Relaxed crystal structures

Li3TaO4 (P2/c), relaxed in r2SCAN+rVV10:
{"group": "P2/c", "cell": {"a": 5.981, "b": 5.958, "c": 12.729, "beta": 103.53}, "sites": [["Li", "2e", 0, 0.1077, 0.25], ["Li", "2e", 0, 0.6649, 0.25], ["Li", "2f", 0.5, 0.6197, 0.25], ["Li", "4g", 0.1263, 0.1254, 0.5829], ["Li", "4g", 0.1735, 0.3763, 0.091], ["Li", "4g", 0.3238, 0.1252, 0.9241], ["Ta", "2f", 0.5, 0.0896, 0.25], ["Ta", "4g", 0.3005, 0.3769, 0.4165], ["O", "4g", 0.0918, 0.3856, 0.9123], ["O", "4g", 0.0952, 0.1381, 0.4204], ["O", "4g", 0.259, 0.1153, 0.7455], ["O", "4g", 0.2701, 0.3611, 0.2579], ["O", "4g", 0.429, 0.3873, 0.5751], ["O", "4g", 0.4345, 0.1404, 0.0914]]}

Li2SrSiO4 (P3121), relaxed in r2SCAN+rVV10:
{"group": "P3_121", "cell": {"a": 4.995, "c": 12.399}, "sites": [["Li", "6c", 0.0725, 0.409, 0.4209], ["Sr", "3a", 0.4169, 0, "1/3"], ["Si", "3b", 0.2783, 0, "5/6"], ["O", "6c", 0.0348, 0.4866, 0.06], ["O", "6c", 0.0686, 0.7609, 0.4966]]}

Li2BeSiO4 (Pc), relaxed in r2SCAN+rVV10:
{"group": "Pc", "cell": {"a": 4.677, "b": 4.92, "c": 7.653, "beta": 127.68}, "sites": [["Li", "2a", 0, 0.1653, 0], ["Li", "2a", 0.2527, 0.3237, 0.7525], ["Be", "2a", 0.5117, 0.1787, 0.5013], ["Si", "2a", 0.7609, 0.3213, 0.2503], ["O", "2a", 0.1375, 0.3012, 0.28], ["O", "2a", 0.4521, 0.1429, 0.0335], ["O", "2a", 0.6396, 0.36, 0.7204], ["O", "2a", 0.8285, 0.199, 0.4705]]}

Li2CaTiO4 (I-42m), relaxed in r2SCAN+rVV10:
{"group": "I-42m", "cell": {"a": 5.166, "c": 6.562}, "sites": [["Li", "4d", 0, 0.5, 0.25], ["Ca", "2a", 0, 0, 0], ["Ti", "2b", 0, 0, 0.5], ["O", "8i", 0.2078, 0.2078, 0.3463]]}

Li2HgSiO4 (I-42m), relaxed in r2SCAN+rVV10:
{"group": "I-42m", "cell": {"a": 4.704, "c": 7.88}, "sites": [["Li", "4d", 0, 0.5, 0.25], ["Hg", "2a", 0, 0, 0], ["Si", "2b", 0, 0, 0.5], ["O", "8i", 0.1963, 0.1963, 0.3743]]}

Li2HgSiO4 (Pmn21), relaxed in r2SCAN+rVV10:
{"group": "Pmn2_1", "cell": {"a": 6.556, "b": 5.266, "c": 5.1}, "sites": [["Li", "4b", 0.2503, 0.3236, 0], ["Hg", "2a", 0.5, 0.7994, 0.9989], ["Si", "2a", 0, 0.8123, 0.0088], ["O", "4b", 0.1975, 0.6687, 0.8774], ["O", "2a", 0, 0.1173, 0.9405], ["O", "2a", 0.5, 0.2197, 0.8266]]}
